Relaxed structures from a DFT study of an O vacancy near the interface of amorphous HfO2 on amorphous In3GaZn2O8

They can include metastable forms and reference structures, such as a clean host or a free molecule. Learned potentials proposed many of the starting structures, and made any amorphous part.

A periodic cell (Ga20Hf80In60O319Zn40), relaxed in HSE06:
519
Lattice="11 11 0 -11 11 0 0 0 26.6804" pbc="T T T"
O -5.825 14.478 0.109
O 4.233 6.077 0.3
O 4.334 16.743 0.301
In 1.717 20.227 0.261
In 2.01 8.935 0.456
O -5.969 11.009 0.516
O 5.062 11.06 0.527
O -7.524 8.265 0.707
Ga 0.839 4.059 0.754
Ga 0.803 15.08 0.758
O -0.475 5.373 0.93
O -0.529 16.39 0.92
In -1.364 1.827 0.954
In -1.355 12.807 0.961
Zn -5.98 12.823 1.116
Zn 5.048 12.923 1.113
O 0.413 18.762 1.103
O 0.363 7.758 1.162
O -3.981 5.301 1.426
Zn -4.089 7.401 1.417
Zn 6.873 7.452 1.436
O -3.979 16.389 1.426
O -3.556 9.67 1.46
O 7.42 9.68 1.485
O -2.148 7.343 1.568
O -2.16 18.379 1.564
In -1.337 9.388 1.773
In 1.912 11.922 1.849
In -1.402 20.406 1.793
O 0.604 2.578 1.908
In -6.152 9.495 1.95
O 0.741 10.178 1.874
In -9.123 11.916 1.947
O 0.591 13.58 1.907
O 0.683 21.189 1.895
O 1.956 5.038 1.99
In 4.831 9.575 1.97
O 1.921 16.061 1.967
Zn -5.17 15.074 2.142
In 3.654 17.505 2.081
In 3.671 6.46 2.206
In -2.109 5.273 2.339
Zn -3.775 11.395 2.318
Zn 7.211 11.434 2.315
Ga 0.719 6.422 2.412
O 3.548 13.166 2.432
In -2.129 16.286 2.373
Ga 0.724 17.455 2.406
O -1.753 11.395 2.477
O 9.23 11.419 2.482
O -7.463 13.106 2.46
O -4.558 13.247 2.479
O 6.443 13.305 2.517
Zn 5.943 15.15 2.484
O -5.626 7.606 2.743
O -1.824 3.212 2.769
O 5.314 7.67 2.759
O -1.848 14.222 2.781
O -7.903 10.376 2.917
O 3.114 10.442 2.961
O 2.113 7.391 3.208
Zn 3.046 3.761 3.318
Zn 2.996 14.817 3.271
O 2.119 18.349 3.257
O 4.649 4.983 3.396
O -5.248 10.672 3.544
O 4.583 16.039 3.453
O 5.757 10.739 3.553
O -0.507 5.944 3.677
In 1.51 9.283 3.697
O -0.525 17.001 3.656
In 1.513 20.23 3.699
O -0.759 9.098 3.888
Zn -6.809 11.794 3.862
Zn 4.19 11.888 3.858
O -0.757 20.109 3.89
In -0.002 3.366 4.005
Zn -3.302 13.472 3.952
Zn 7.772 13.451 3.977
In -0.019 14.337 4.004
O -3.116 5.621 4.234
O 0.649 1.288 4.309
O 0.615 12.292 4.341
O -3.103 16.649 4.271
In -1.094 11.118 4.527
In 9.927 11.127 4.527
In 5.784 6.548 4.653
In -5.261 6.584 4.662
In -1.788 7.388 4.658
In -1.786 18.407 4.678
O 1.85 3.989 4.772
O 7.247 8.113 4.826
O 1.825 14.997 4.758
O -3.747 8.092 4.872
O -3.031 11.682 4.928
O 7.994 11.683 4.944
In -4.39 9.932 5.327
In 6.599 9.943 5.319
O -7.549 12.305 5.512
O 3.44 12.329 5.524
O -1.212 3.666 5.641
O 3.812 6.886 5.638
O -9.18 9.286 5.747
O 1.817 9.263 5.739
O -3.937 14.103 5.692
O 7.053 14.096 5.687
O -1.196 14.7 5.654
O 3.808 17.907 5.679
Ga -2.924 4.657 5.853
Ga -2.904 15.654 5.869
In 2.592 5.252 6.242
In 2.584 16.256 6.217
O -4.695 5.517 6.348
O -6.283 9.707 6.327
O 4.708 9.702 6.314
In -9.491 12.106 6.257
In 1.495 12.117 6.263
O -4.691 16.516 6.365
O -1.123 7.898 6.545
Ga 3.332 8.447 6.498
Ga -7.671 8.466 6.521
O -0.383 11.006 6.537
O 10.631 11.015 6.532
O -1.128 18.914 6.562
Ga -6.76 11.401 6.926
Ga 4.227 11.396 6.916
In -3.387 12.422 6.942
Zn -5.494 14.594 6.887
Zn 5.492 14.591 6.877
Zn 0.288 9.149 6.973
In 7.603 12.42 6.954
Zn 0.294 20.155 6.983
O -3.578 10.36 7.204
O 7.41 10.354 7.199
O -5.446 12.568 7.401
O 5.544 12.563 7.397
O 3.83 4.254 7.507
O -2.201 5.291 7.455
O 1.004 5.491 7.491
O 3.822 15.262 7.494
O -2.202 16.295 7.48
O 1.009 16.502 7.49
In -0.443 3.952 7.664
In -0.433 14.961 7.675
O 0.834 2.233 7.921
Ga -1.865 7.024 7.939
O -8.285 11.273 7.918
O 2.706 11.267 7.913
O 0.831 13.235 7.931
Ga -1.861 18.028 7.954
O -1.938 2.293 8.07
O -1.936 13.297 8.069
Zn -4.65 6.048 8.169
O 2.81 8.087 8.234
Zn -4.639 17.043 8.184
O 2.806 19.101 8.253
In -0.717 11.559 8.572
In 10.288 11.563 8.57
O -3.474 7.544 8.737
O 7.528 7.546 8.746
O -4.673 15.072 8.819
O 6.321 15.075 8.808
O 0.462 9.743 8.862
O 0.462 20.75 8.868
Zn 1.464 6.706 8.98
Zn 1.467 17.709 8.982
In -3.978 9.653 9.088
In 7.017 9.65 9.086
O -0.603 7.002 9.285
O -0.597 18.007 9.298
Zn -5.58 12.317 9.418
Zn 5.408 12.312 9.413
Zn -8.879 12.917 9.359
Zn 2.119 12.911 9.363
In -8.398 9.772 9.533
In 2.6 9.764 9.52
In 4.293 15.458 9.541
In 4.301 4.454 9.556
O -5.992 10.384 9.575
O 5.001 10.38 9.571
In -2.993 3.348 9.746
O -1.974 10.029 9.737
O 9.022 10.029 9.734
O -3.715 12.243 9.732
O 7.276 12.244 9.724
In -2.983 14.345 9.75
O -0.978 4.218 9.788
O -5.743 6.41 9.828
O 5.263 6.407 9.838
O -0.972 15.221 9.798
O -7.023 13.443 9.888
O 3.973 13.448 9.886
O 2.653 5.642 10.248
Ga -0.509 8.783 10.256
O 2.65 16.644 10.253
Ga -0.509 19.789 10.263
O -0.588 1.182 10.521
O -0.585 12.185 10.521
O 1.315 8.018 10.704
O -8.695 11.434 10.744
O 2.309 11.428 10.741
O 1.32 19.026 10.714
Ga -1.211 5.888 10.774
Ga -1.209 16.89 10.785
In -4.005 7.042 10.981
In 6.997 7.043 10.992
In 3.769 7.165 11.137
In 3.766 18.171 11.133
O 1.64 2.95 11.182
O -3.001 5.256 11.16
O -4.363 9.06 11.157
O 6.629 9.059 11.156
In 8.507 11.57 11.247
O 1.641 13.949 11.193
O -2.999 16.257 11.17
O -1.846 7.647 11.323
In -2.486 11.569 11.254
O -1.847 18.651 11.33
O -7.433 9.137 11.543
O 3.559 9.131 11.538
Ga -5.843 10.12 11.538
Ga 5.148 10.117 11.535
In -0.399 3.015 11.575
In -0.398 14.015 11.583
O -2.496 2.693 11.765
Zn -10.254 11.372 11.848
Zn 0.749 11.371 11.845
O -2.492 13.694 11.772
In -7.446 12.906 11.921
In 3.554 12.909 11.921
O 4.04 4.056 12.107
In 2.025 4.769 12.102
O -0.206 9.674 12.08
O 4.036 15.057 12.112
In 2.025 15.771 12.11
O -0.208 20.675 12.086
O -0.134 5.217 12.161
O -5.582 11.875 12.223
O 5.414 11.871 12.217
O -0.132 16.221 12.172
O -5.6 6.744 12.543
O 5.4 6.739 12.55
In 1.318 8.314 12.777
In 1.316 19.313 12.787
Zn -2.956 4.203 12.9
Zn -2.961 15.199 12.909
O -2.944 10.689 13.029
O 8.052 10.688 13.023
In -1.885 8.787 13.077
In -1.886 19.788 13.086
O -0.172 1.513 13.158
O 2.59 6.584 13.163
O -0.173 12.507 13.159
O 2.595 17.587 13.17
Ga 4.968 5.085 13.274
Ga 4.968 16.092 13.268
O -8.381 12.004 13.565
O 2.62 12.005 13.566
O 5.199 9.85 13.669
O -5.794 9.855 13.677
O -4.614 15.088 13.808
O 6.39 15.096 13.795
O 1.236 3.929 13.949
O -0.304 7.483 13.852
O -0.307 18.484 13.86
Zn -5.13 8.045 13.979
Zn 5.867 8.044 13.981
O 1.231 14.932 13.958
O -3.271 7.742 14.102
O 7.726 7.74 14.107
Hf -4.639 11.417 14.212
Hf 6.36 11.41 14.205
Zn -7.624 10.366 14.331
Zn 3.372 10.365 14.332
O -1.803 4.592 14.412
Hf -0.028 5.574 14.363
O -1.81 15.593 14.42
Hf -0.033 16.575 14.374
O 2.234 8.767 14.643
Hf 1.198 2.031 14.685
O -8.767 8.767 14.652
Zn -1.205 11.732 14.705
Zn 9.793 11.74 14.698
Hf 1.194 13.03 14.684
O 4.313 5.299 15.008
O 4.321 16.306 15.006
O -5.791 12.924 15.106
O 5.22 12.928 15.092
Hf 3.13 6.999 15.34
Hf 3.136 18 15.344
O -10.503 10.958 15.391
O 0.498 10.954 15.398
O -2.922 11.467 15.388
O 8.078 11.462 15.383
Zn -2.703 6.727 15.575
Zn -2.719 17.716 15.581
O -0.549 2.446 15.663
O -6.106 7.982 15.675
O 4.89 7.977 15.677
O -0.55 13.446 15.666
O 1.485 5.91 15.811
Hf -5.185 14.899 15.781
Hf 5.833 14.905 15.767
O 1.484 16.924 15.822
O -0.987 5.955 16.245
O -5.123 10.773 16.192
O 5.868 10.766 16.18
O -8.534 13.372 16.236
O 2.47 13.387 16.226
O -7.873 10.717 16.287
O 3.126 10.721 16.291
O -0.996 16.954 16.253
Hf -1.736 3.871 16.433
O -4.04 5.458 16.383
O -3.518 13.816 16.393
O 7.492 13.816 16.387
Hf -1.744 14.865 16.439
O -4.064 16.458 16.397
Hf -9.626 9.748 16.676
Hf 1.378 9.742 16.682
Hf 4.346 12.222 16.838
Hf -6.653 12.207 16.858
O -3.352 7.947 17.07
O 7.641 7.944 17.071
Hf -5.182 8.942 17.204
Hf 5.813 8.939 17.2
O 2.475 7.829 17.251
Hf -3.216 11.926 17.317
Hf 7.792 11.928 17.31
O 4.676 14.402 17.335
O 2.494 18.842 17.272
O -0.202 8.296 17.388
O -6.341 14.395 17.354
O -0.203 19.301 17.376
O 0.15 4.122 17.595
Hf 0.653 6.422 17.633
O 0.136 15.127 17.599
Hf 0.641 17.426 17.642
O -1.531 10.698 17.674
O 9.476 10.698 17.664
Hf 2.03 3.322 17.911
Hf 2.016 14.33 17.904
O -1.746 2.09 18.243
O -2.352 4.671 18.211
O -1.752 13.095 18.24
O -2.366 15.671 18.217
Hf -3.907 6.034 18.347
O -5.049 12.281 18.333
O 5.949 12.279 18.315
Hf -1.956 19.824 18.341
O -5.688 7.406 18.431
O 5.313 7.397 18.437
Hf -1.953 8.82 18.352
Hf -3.924 17.025 18.361
O -6.499 9.917 18.525
O 4.506 9.9 18.531
O -3.775 10.031 18.533
O 7.228 10.039 18.523
O -9.703 10.689 18.473
O 1.29 10.684 18.476
O 2.192 5.192 18.707
O -7.63 12.895 18.693
O 3.366 12.905 18.666
O 2.178 16.199 18.704
O 0.906 2.149 19.13
O 0.901 13.148 19.113
Hf -0.506 0.579 19.227
Hf -0.512 11.584 19.228
O -5.022 15.808 19.342
O 5.991 15.823 19.326
Hf -0.933 3.689 19.429
Hf -7.392 8.169 19.369
Hf 3.644 8.157 19.418
Hf 5.249 14.01 19.432
Hf -0.948 14.695 19.436
O -0.295 5.898 19.504
O -2.642 7.198 19.502
Hf -5.758 13.992 19.461
O -0.319 16.899 19.504
O -2.661 18.21 19.51
O 1.537 7.744 19.773
O 1.495 18.743 19.75
O -0.976 9.503 20.006
Hf -5.089 10.7 20.049
Hf 5.901 10.72 20.022
O -0.972 20.51 19.987
Hf -8.492 11.687 20.102
Hf 2.496 11.708 20.082
O -4.167 13.442 20.52
O 6.825 13.446 20.511
Hf 1.548 5.796 20.632
Hf 1.531 16.801 20.63
O 3.623 17.593 20.634
O -1.161 1.957 20.704
O -2.274 4.509 20.718
O 3.65 6.551 20.66
O -8.283 9.722 20.742
O -6.474 12.044 20.739
O 4.518 12.056 20.707
O -1.162 12.962 20.698
O -2.291 15.52 20.73
O 2.725 9.751 20.754
O -5.926 9.041 20.902
O 5.071 9.047 20.907
O 0.498 4.006 21.03
O -10.355 11.202 21.006
O 0.639 11.209 21.001
O 0.483 15.014 21.026
Hf -1.678 6.345 21.133
O 4.291 14.72 21.112
Hf -1.694 17.36 21.13
Hf 0.717 9.105 21.2
O -6.685 14.685 21.194
Hf 0.699 20.09 21.196
O -3.664 10.635 21.407
O 7.304 10.633 21.406
O -8.683 12.93 21.737
O 2.296 12.961 21.696
O 0.126 6.987 21.889
O 0.103 18.003 21.88
Hf -3.497 3.498 21.991
Hf -3.503 14.488 22.001
Hf 0.332 2.159 22.076
O -2.914 7.614 22.106
Hf 0.317 13.16 22.09
O -2.948 18.623 22.128
Hf 4.378 5.477 22.248
Hf 4.419 16.529 22.189
O -4.566 5.228 22.37
O -4.591 16.204 22.414
O 2.265 5.627 22.533
O 2.269 16.669 22.519
Hf -7.1 9.136 22.585
Hf 3.897 9.208 22.585
Hf 4.155 13.201 22.623
Hf -2.743 9.525 22.677
Hf 8.165 9.538 22.716
Hf -6.83 13.143 22.69
O 1.978 8.584 22.829
O -0.729 9.413 22.808
O 1.951 19.58 22.826
O -0.817 20.424 22.803
O -2.116 5.349 23.066
O -6.779 11.025 23.119
O 4.173 11.104 23.107
O -2.126 16.365 23.072
O 4.803 7.397 23.242
O -2.115 2.618 23.291
O -6.201 7.376 23.256
O -4.787 13.348 23.266
O 6.196 13.392 23.252
O -2.071 13.607 23.251
O 4.067 15.11 23.593
O 0.598 0.678 23.729
O 0.628 11.69 23.74
O -6.932 15.053 23.722
O 0.428 3.241 23.816
Hf -3.696 6.584 23.8
Hf 1.323 6.885 23.807
O 0.43 14.284 23.802
Hf -3.705 17.568 23.775
Hf 1.351 17.876 23.819
O -3.687 8.64 24.267
O 7.201 8.628 24.32
O -2.329 10.889 24.263
O 8.586 10.915 24.277
O 3.23 12.945 24.51
Hf -1.26 15.21 24.544
Hf -1.276 4.216 24.563
Hf -3.408 12.663 24.644
O -7.768 12.795 24.584
Hf -0.415 10.219 24.739
Hf 7.52 12.733 24.679
Hf -0.503 21.258 24.698
O -7.257 9.18 24.835
O 3.811 9.28 24.804
O -0.018 5.863 24.926
O -4.848 11.199 24.943
O 6.118 11.235 24.937
O -0.078 16.93 24.905
O -5.204 5.825 24.998
O 5.772 5.836 25.014
O 2.854 6.368 24.982
O 2.812 17.316 25.032
O 0.564 8.423 25.24
O 0.571 19.52 25.243
Hf 1.182 1.9 25.258
Hf -6.867 11.081 25.261
Hf 4.107 11.215 25.263
Hf 1.184 12.917 25.281
Hf 4.56 7.469 25.416
O -2.999 14.505 25.423
O -2.954 3.515 25.511
O -2.534 6.236 25.461
O -2.597 17.237 25.49
Hf -6.495 7.377 25.58
Hf 3.831 15.316 25.561
Hf 3.832 4.485 25.663
Hf -3.675 9.89 26.076
Hf 7.253 9.947 26.108
O -0.152 0.576 26.198
O -0.394 3.112 26.207
O 2.167 3.566 26.245
O -1.681 9.148 26.222
O -0.138 11.579 26.206
O -0.432 14.127 26.201
O -1.734 20.157 26.215
Zn -4.269 4.674 26.313
Hf -0.93 7.114 26.346
O 5.263 14.163 26.347
O 2.123 14.582 26.252
Zn -4.116 15.788 26.286
Hf -0.979 18.125 26.37
O -8.622 11.277 26.508
O 2.435 11.566 26.478
O -4.958 8.318 26.553
O -3.031 11.974 26.605
O 7.941 11.966 26.639
O 5.855 8.428 26.67
